Relaxed structures: Pm-3m SrTiO3(100) on P42/ncm AuI(001)

5 cells of SrTiO3(100) on 4 of AuI(001), with [02-1] along [100]; the film is strained by −1.9% and −1.9% in the plane and +1.4% along its normal. The learned potential PET-MAD placed the film on the substrate, for up to three pairs of terminations. DFT then relaxed up to 6 Å on each side of the interface, with the rest of the substrate held and the rest of the film rigid, and the same atoms of each slab alone.

The interface (24 Au, 24 I, 75 O, 25 Sr and 25 Ti atoms), relaxed in r2SCAN+rVV10:
173
Lattice="8.5554 0 0 0 8.5554 0 0 0 53.76" pbc="T T F"
I 0 2.143 7.33
I 4.278 2.143 7.33
I 0 6.42 7.33
I 4.278 6.42 7.33
Au 1.066 1.072 9.495
Au 5.344 1.072 9.495
Au 3.212 3.21 9.496
Au 7.49 3.21 9.496
Au 1.066 5.349 9.495
Au 5.344 5.349 9.495
Au 3.212 7.488 9.496
Au 7.49 7.488 9.496
I 2.139 0 11.656
I 6.417 0 11.656
I 2.139 4.278 11.656
I 6.417 4.278 11.656
I 0 2.139 14.363
I 4.278 2.139 14.363
I 0 6.417 14.363
I 4.278 6.417 14.363
Au 3.208 1.069 16.509
Au 7.486 1.069 16.509
Au 1.069 3.208 16.509
Au 5.347 3.208 16.509
Au 3.208 5.347 16.509
Au 7.486 5.347 16.509
Au 1.069 7.486 16.509
Au 5.347 7.486 16.509
I 2.139 0 18.655
I 6.417 0 18.655
I 2.139 4.278 18.655
I 6.417 4.278 18.655
I 8.546 6.423 21.206
I 4.269 6.409 21.33
I 8.536 2.143 21.473
I 4.259 2.133 21.677
Au 0.993 5.406 23.416
Au 7.521 7.429 23.417
Au 1.16 0.978 23.508
Au 7.345 3.308 23.506
Au 5.301 5.361 23.526
Au 3.233 7.45 23.521
Au 5.539 0.883 23.614
Au 2.985 3.381 23.618
I 2.473 0.19 25.687
I 6.046 4.077 25.711
I 1.705 4.371 25.746
I 6.81 8.456 25.758
O 2.499 1.372 28.646
O 5.92 3.077 28.644
O 0.783 4.793 28.648
O 7.637 8.212 28.647
O 4.21 6.503 28.665
Sr 5.042 0.517 28.813
Sr 8.49 2.226 28.786
Sr 3.381 3.938 28.819
Sr 6.782 5.671 28.807
Sr 1.636 7.334 28.812
O 0.786 0.515 30.619
Ti 2.495 1.369 30.581
O 6.778 1.371 30.615
O 4.211 2.225 30.621
O 1.642 3.08 30.618
Ti 5.926 3.083 30.586
O 7.635 3.933 30.619
Ti 0.789 4.789 30.587
O 5.072 4.792 30.626
O 2.5 5.642 30.629
Ti 4.21 6.505 30.574
O 8.487 6.503 30.621
O 5.921 7.364 30.628
O 3.35 8.214 30.627
Ti 7.631 8.219 30.59
Sr 5.061 0.513 32.632
O 2.497 1.373 32.605
Sr 8.49 2.226 32.633
O 5.924 3.078 32.603
Sr 3.356 3.939 32.632
O 0.785 4.79 32.604
Sr 6.773 5.65 32.632
O 4.211 6.503 32.611
Sr 1.648 7.358 32.632
O 7.634 8.217 32.603
O 0.788 0.515 34.569
Ti 2.499 1.37 34.569
O 6.777 1.37 34.569
O 4.21 2.226 34.569
O 1.643 3.081 34.569
Ti 5.921 3.081 34.569
O 7.632 3.937 34.569
Ti 0.788 4.793 34.569
O 5.066 4.793 34.569
O 2.499 5.648 34.569
Ti 4.21 6.504 34.569
O 8.488 6.504 34.569
O 5.921 7.359 34.569
O 3.355 8.215 34.569
Ti 7.632 8.215 34.569
Sr 5.066 0.515 36.548
O 2.499 1.37 36.548
Sr 8.488 2.226 36.548
O 5.921 3.081 36.548
Sr 3.355 3.937 36.548
O 0.788 4.793 36.548
Sr 6.777 5.648 36.548
O 4.21 6.504 36.548
Sr 1.643 7.359 36.548
O 7.632 8.215 36.548
O 0.788 0.515 38.527
Ti 2.499 1.37 38.527
O 6.777 1.37 38.527
O 4.21 2.226 38.527
O 1.643 3.081 38.527
Ti 5.921 3.081 38.527
O 7.632 3.937 38.527
Ti 0.788 4.793 38.527
O 5.066 4.793 38.527
O 2.499 5.648 38.527
Ti 4.21 6.504 38.527
O 8.488 6.504 38.527
O 5.921 7.359 38.527
O 3.355 8.215 38.527
Ti 7.632 8.215 38.527
Sr 5.066 0.515 40.507
O 2.499 1.37 40.507
Sr 8.488 2.226 40.507
O 5.921 3.081 40.507
Sr 3.355 3.937 40.507
O 0.788 4.793 40.507
Sr 6.777 5.648 40.507
O 4.21 6.504 40.507
Sr 1.643 7.359 40.507
O 7.632 8.215 40.507
O 0.793 0.512 42.473
Ti 2.491 1.37 42.452
O 6.782 1.37 42.472
O 4.215 2.223 42.473
O 1.649 3.081 42.472
Ti 5.914 3.081 42.452
O 7.637 3.934 42.473
Ti 0.78 4.793 42.452
O 5.071 4.792 42.472
O 2.504 5.645 42.473
Ti 4.203 6.504 42.452
O 8.493 6.503 42.472
O 5.926 7.356 42.473
O 3.36 8.215 42.472
Ti 7.625 8.215 42.452
O 2.501 1.369 44.442
O 5.923 3.08 44.442
O 0.789 4.791 44.442
O 4.212 6.502 44.442
O 7.634 8.213 44.442
Sr 5.066 0.515 44.535
Sr 8.489 2.226 44.535
Sr 3.355 3.937 44.535
Sr 6.777 5.648 44.535
Sr 1.644 7.359 44.535
Ti 2.5 1.369 46.3
Ti 5.922 3.08 46.3
Ti 0.789 4.791 46.3
Ti 4.211 6.502 46.3
Ti 7.633 8.213 46.3
O 0.791 0.515 46.407
O 6.779 1.37 46.407
O 4.213 2.226 46.407
O 1.646 3.081 46.407
O 7.635 3.937 46.407
O 5.068 4.792 46.407
O 2.502 5.648 46.407
O 8.491 6.503 46.407
O 5.924 7.359 46.407
O 3.357 8.214 46.407

The strained slab of Pm-3m SrTiO3(100) alone (75 O, 25 Sr and 25 Ti atoms), relaxed in r2SCAN+rVV10:
125
Lattice="8.5554 0 0 0 8.5554 0 0 0 32" pbc="T T F"
O 2.497 1.371 7.117
O 5.919 3.083 7.117
O 0.786 4.794 7.117
O 4.208 6.505 7.117
O 7.63 8.216 7.117
Sr 5.064 0.518 7.301
Sr 8.486 2.229 7.301
Sr 3.353 3.94 7.301
Sr 6.775 5.651 7.301
Sr 1.642 7.362 7.301
O 0.786 0.516 9.092
Ti 2.497 1.373 9.051
O 6.774 1.372 9.092
O 4.208 2.227 9.092
O 1.641 3.083 9.092
Ti 5.919 3.084 9.051
O 7.631 3.938 9.092
Ti 0.786 4.795 9.051
O 5.063 4.794 9.092
O 2.497 5.649 9.092
Ti 4.208 6.506 9.051
O 8.486 6.505 9.092
O 5.92 7.36 9.092
O 3.352 8.216 9.092
Ti 7.63 8.217 9.051
Sr 5.065 0.518 11.11
O 2.497 1.372 11.073
Sr 8.487 2.229 11.11
O 5.919 3.083 11.073
Sr 3.354 3.94 11.11
O 0.786 4.794 11.073
Sr 6.776 5.651 11.11
O 4.208 6.505 11.073
Sr 1.643 7.362 11.11
O 7.63 8.216 11.073
O 0.786 0.517 13.04
Ti 2.497 1.373 13.04
O 6.775 1.373 13.04
O 4.208 2.228 13.04
O 1.642 3.084 13.04
Ti 5.919 3.084 13.04
O 7.63 3.939 13.04
Ti 0.786 4.795 13.04
O 5.064 4.795 13.04
O 2.497 5.65 13.04
Ti 4.208 6.506 13.04
O 8.486 6.506 13.04
O 5.919 7.361 13.04
O 3.353 8.217 13.04
Ti 7.63 8.217 13.04
Sr 5.064 0.517 15.019
O 2.497 1.373 15.019
Sr 8.486 2.228 15.019
O 5.919 3.084 15.019
Sr 3.353 3.939 15.019
O 0.786 4.795 15.019
Sr 6.775 5.65 15.019
O 4.208 6.506 15.019
Sr 1.642 7.361 15.019
O 7.63 8.217 15.019
O 0.786 0.517 16.998
Ti 2.497 1.373 16.998
O 6.775 1.373 16.998
O 4.208 2.228 16.998
O 1.642 3.084 16.998
Ti 5.919 3.084 16.998
O 7.63 3.939 16.998
Ti 0.786 4.795 16.998
O 5.064 4.795 16.998
O 2.497 5.65 16.998
Ti 4.208 6.506 16.998
O 8.486 6.506 16.998
O 5.919 7.361 16.998
O 3.353 8.217 16.998
Ti 7.63 8.217 16.998
Sr 5.064 0.517 18.977
O 2.497 1.373 18.977
Sr 8.486 2.228 18.977
O 5.919 3.084 18.977
Sr 3.353 3.939 18.977
O 0.786 4.795 18.977
Sr 6.775 5.65 18.977
O 4.208 6.506 18.977
Sr 1.642 7.361 18.977
O 7.63 8.217 18.977
O 0.791 0.514 20.944
Ti 2.49 1.373 20.922
O 6.78 1.373 20.943
O 4.213 2.225 20.944
O 1.647 3.084 20.943
Ti 5.912 3.084 20.922
O 7.635 3.937 20.944
Ti 0.778 4.795 20.922
O 5.069 4.795 20.943
O 2.502 5.648 20.944
Ti 4.201 6.506 20.922
O 8.491 6.506 20.943
O 5.924 7.359 20.944
O 3.358 8.217 20.943
Ti 7.623 8.217 20.922
O 2.499 1.371 22.913
O 5.921 3.083 22.913
O 0.788 4.794 22.913
O 4.21 6.505 22.913
O 7.632 8.216 22.913
Sr 5.064 0.517 23.006
Sr 8.487 2.228 23.006
Sr 3.353 3.939 23.006
Sr 6.776 5.65 23.006
Sr 1.642 7.361 23.006
Ti 2.498 1.371 24.771
Ti 5.921 3.082 24.771
Ti 0.787 4.793 24.771
Ti 4.21 6.504 24.771
Ti 7.632 8.215 24.771
O 0.789 0.517 24.877
O 6.777 1.372 24.878
O 4.211 2.228 24.877
O 1.644 3.083 24.878
O 7.633 3.939 24.877
O 5.066 4.794 24.878
O 2.5 5.65 24.877
O 8.489 6.505 24.878
O 5.922 7.361 24.877
O 3.355 8.216 24.878

The interface (24 Au, 24 I, 75 O, 25 Sr and 25 Ti atoms), relaxed in r2SCAN+rVV10:
173
Lattice="8.5554 0 0 0 8.5554 0 0 0 53.76" pbc="T T F"
I 0 2.143 7.299
I 4.278 2.143 7.299
I 0 6.42 7.299
I 4.278 6.42 7.299
Au 1.066 1.072 9.463
Au 5.344 1.072 9.463
Au 3.212 3.21 9.465
Au 7.49 3.21 9.465
Au 1.066 5.349 9.463
Au 5.344 5.349 9.463
Au 3.212 7.488 9.465
Au 7.49 7.488 9.465
I 2.139 0 11.624
I 6.417 0 11.624
I 2.139 4.278 11.624
I 6.417 4.278 11.624
I 0 2.139 14.332
I 4.278 2.139 14.332
I 0 6.417 14.332
I 4.278 6.417 14.332
Au 3.208 1.069 16.478
Au 7.486 1.069 16.478
Au 1.069 3.208 16.478
Au 5.347 3.208 16.478
Au 3.208 5.347 16.478
Au 7.486 5.347 16.478
Au 1.069 7.486 16.478
Au 5.347 7.486 16.478
I 2.139 0 18.624
I 6.417 0 18.624
I 2.139 4.278 18.624
I 6.417 4.278 18.624
I 4.279 2.132 21.297
I 8.549 2.137 21.294
I 0.005 6.397 21.416
I 4.275 6.426 21.425
Au 1.042 1.073 23.459
Au 5.327 1.104 23.482
Au 3.232 3.195 23.463
Au 7.497 3.161 23.479
Au 1.135 5.279 23.508
Au 5.392 5.297 23.515
Au 3.133 7.547 23.508
Au 7.45 7.518 23.513
I 6.223 8.465 25.649
I 2.309 4.296 25.66
I 6.6 4.336 25.657
I 1.957 8.529 25.661
O 0.38 1.27 28.672
O 6.362 2.129 28.727
O 3.788 2.98 28.673
O 4.656 5.55 28.68
O 2.085 6.402 28.681
O 8.068 7.261 28.683
O 2.943 0.412 28.762
Ti 7.216 0.439 28.788
Ti 2.069 2.142 28.801
O 1.223 3.843 28.754
Ti 5.48 3.845 28.789
O 7.219 4.692 28.774
Ti 0.357 5.576 28.811
Ti 3.785 7.263 28.812
O 5.504 8.117 28.768
Sr 4.646 1.275 30.567
Sr 8.06 2.998 30.569
Sr 2.926 4.699 30.571
Sr 6.354 6.414 30.566
Sr 1.225 8.13 30.57
O 7.251 0.424 30.66
O 2.077 2.134 30.662
O 5.46 3.84 30.66
O 0.385 5.597 30.669
O 3.776 7.22 30.669
O 2.932 0.419 32.632
O 6.353 2.132 32.637
O 1.219 3.844 32.634
O 7.211 4.695 32.623
O 5.499 8.123 32.624
Ti 7.214 0.426 32.653
O 0.369 1.275 32.653
Ti 2.078 2.137 32.659
O 3.785 2.986 32.653
Ti 5.497 3.847 32.653
Ti 0.367 5.563 32.66
O 4.646 5.554 32.658
O 2.077 6.409 32.661
Ti 3.789 7.266 32.661
O 8.06 7.264 32.657
O 7.21 0.423 34.608
Sr 4.644 1.278 34.608
O 2.077 2.134 34.608
Sr 8.066 2.989 34.608
O 5.499 3.845 34.608
Sr 2.933 4.7 34.608
O 0.366 5.556 34.608
Sr 6.355 6.412 34.608
O 3.788 7.267 34.608
Sr 1.222 8.123 34.608
O 2.933 0.423 36.587
Ti 7.21 0.423 36.587
O 0.366 1.278 36.587
Ti 2.077 2.134 36.587
O 6.355 2.134 36.587
O 3.788 2.989 36.587
O 1.222 3.845 36.587
Ti 5.499 3.845 36.587
O 7.21 4.7 36.587
Ti 0.366 5.556 36.587
O 4.644 5.556 36.587
O 2.077 6.412 36.587
Ti 3.788 7.267 36.587
O 8.066 7.267 36.587
O 5.499 8.123 36.587
O 7.21 0.423 38.567
Sr 4.644 1.278 38.567
O 2.077 2.134 38.567
Sr 8.066 2.989 38.567
O 5.499 3.845 38.567
Sr 2.933 4.7 38.567
O 0.366 5.556 38.567
Sr 6.355 6.412 38.567
O 3.788 7.267 38.567
Sr 1.222 8.123 38.567
O 2.933 0.423 40.546
Ti 7.21 0.423 40.546
O 0.366 1.278 40.546
Ti 2.077 2.134 40.546
O 6.355 2.134 40.546
O 3.788 2.989 40.546
O 1.222 3.845 40.546
Ti 5.499 3.845 40.546
O 7.21 4.7 40.546
Ti 0.366 5.556 40.546
O 4.644 5.556 40.546
O 2.077 6.412 40.546
Ti 3.788 7.267 40.546
O 8.066 7.267 40.546
O 5.499 8.123 40.546
O 7.209 0.421 42.506
Sr 4.648 1.279 42.472
O 2.076 2.132 42.506
Sr 8.07 2.99 42.472
O 5.498 3.844 42.506
Sr 2.937 4.702 42.472
O 0.365 5.555 42.506
Sr 6.359 6.413 42.472
O 3.787 7.266 42.506
Sr 1.226 8.124 42.472
O 2.93 0.419 44.493
Ti 7.214 0.424 44.534
O 0.366 1.276 44.492
Ti 2.081 2.135 44.534
O 6.352 2.131 44.493
O 3.788 2.987 44.492
O 1.219 3.842 44.493
Ti 5.503 3.846 44.534
O 7.21 4.698 44.492
Ti 0.37 5.557 44.534
O 4.641 5.553 44.493
O 2.077 6.409 44.492
Ti 3.792 7.268 44.534
O 8.063 7.264 44.493
O 5.499 8.12 44.492
Sr 4.648 1.281 46.283
Sr 8.07 2.992 46.283
Sr 2.937 4.703 46.283
Sr 6.359 6.414 46.283
Sr 1.226 8.125 46.283
O 7.209 0.42 46.465
O 2.076 2.131 46.465
O 5.498 3.842 46.465
O 0.364 5.553 46.465
O 3.787 7.264 46.465

The strained slab of Pm-3m SrTiO3(100) alone (75 O, 25 Sr and 25 Ti atoms), relaxed in r2SCAN+rVV10:
125
Lattice="8.5554 0 0 0 8.5554 0 0 0 32" pbc="T T F"
O 2.939 0.417 7.126
O 0.373 1.27 7.127
O 6.361 2.128 7.126
O 3.795 2.981 7.127
O 1.228 3.839 7.126
O 7.217 4.693 7.127
O 4.651 5.551 7.126
O 2.084 6.404 7.127
O 8.072 7.261 7.125
O 5.506 8.114 7.127
Ti 7.205 0.429 7.22
Ti 2.072 2.14 7.22
Ti 5.494 3.851 7.22
Ti 0.361 5.562 7.22
Ti 3.783 7.273 7.22
Sr 4.643 1.279 8.977
Sr 8.065 2.99 8.975
Sr 2.932 4.701 8.978
Sr 6.354 6.412 8.977
Sr 1.22 8.124 8.976
O 7.212 0.421 9.08
O 2.079 2.133 9.08
O 5.501 3.844 9.08
O 0.367 5.555 9.08
O 3.79 7.266 9.08
O 2.933 0.424 11.06
Ti 7.21 0.421 11.072
O 0.366 1.28 11.06
Ti 2.076 2.133 11.072
O 6.355 2.135 11.06
O 3.788 2.99 11.06
O 1.222 3.846 11.06
Ti 5.499 3.843 11.073
O 7.211 4.701 11.06
Ti 0.365 5.555 11.072
O 4.644 5.557 11.06
O 2.078 6.412 11.06
Ti 3.787 7.266 11.073
O 8.066 7.268 11.06
O 5.5 8.124 11.06
O 7.21 0.423 13.023
Sr 4.644 1.279 13.023
O 2.077 2.134 13.023
Sr 8.066 2.99 13.023
O 5.499 3.845 13.023
Sr 2.932 4.701 13.023
O 0.366 5.556 13.023
Sr 6.355 6.412 13.023
O 3.788 7.268 13.023
Sr 1.221 8.123 13.023
O 2.932 0.423 15.002
Ti 7.21 0.423 15.002
O 0.366 1.279 15.002
Ti 2.077 2.134 15.002
O 6.355 2.134 15.002
O 3.788 2.99 15.002
O 1.221 3.845 15.002
Ti 5.499 3.845 15.002
O 7.21 4.701 15.002
Ti 0.366 5.556 15.002
O 4.644 5.556 15.002
O 2.077 6.412 15.002
Ti 3.788 7.268 15.002
O 8.066 7.268 15.002
O 5.499 8.123 15.002
O 7.21 0.423 16.981
Sr 4.644 1.279 16.981
O 2.077 2.134 16.981
Sr 8.066 2.99 16.981
O 5.499 3.845 16.981
Sr 2.932 4.701 16.981
O 0.366 5.556 16.981
Sr 6.355 6.412 16.981
O 3.788 7.268 16.981
Sr 1.221 8.123 16.981
O 2.932 0.423 18.96
Ti 7.21 0.423 18.96
O 0.366 1.279 18.96
Ti 2.077 2.134 18.96
O 6.355 2.134 18.96
O 3.788 2.99 18.96
O 1.221 3.845 18.96
Ti 5.499 3.845 18.96
O 7.21 4.701 18.96
Ti 0.366 5.556 18.96
O 4.644 5.556 18.96
O 2.077 6.412 18.96
Ti 3.788 7.268 18.96
O 8.066 7.268 18.96
O 5.499 8.123 18.96
O 7.209 0.422 20.92
Sr 4.648 1.28 20.887
O 2.076 2.133 20.92
Sr 8.07 2.991 20.887
O 5.498 3.844 20.92
Sr 2.937 4.702 20.887
O 0.365 5.555 20.92
Sr 6.359 6.413 20.887
O 3.787 7.266 20.92
Sr 1.226 8.124 20.887
O 2.93 0.42 22.908
Ti 7.214 0.424 22.948
O 0.365 1.276 22.907
Ti 2.081 2.135 22.948
O 6.352 2.131 22.908
O 3.788 2.988 22.907
O 1.219 3.842 22.908
Ti 5.503 3.846 22.948
O 7.21 4.699 22.907
Ti 0.37 5.558 22.948
O 4.641 5.553 22.908
O 2.076 6.41 22.907
Ti 3.792 7.269 22.948
O 8.063 7.264 22.908
O 5.499 8.121 22.907
Sr 4.648 1.281 24.697
Sr 8.07 2.992 24.697
Sr 2.937 4.703 24.697
Sr 6.359 6.415 24.697
Sr 1.226 8.126 24.697
O 7.209 0.421 24.879
O 2.075 2.132 24.879
O 5.497 3.843 24.879
O 0.364 5.554 24.879
O 3.786 7.265 24.879
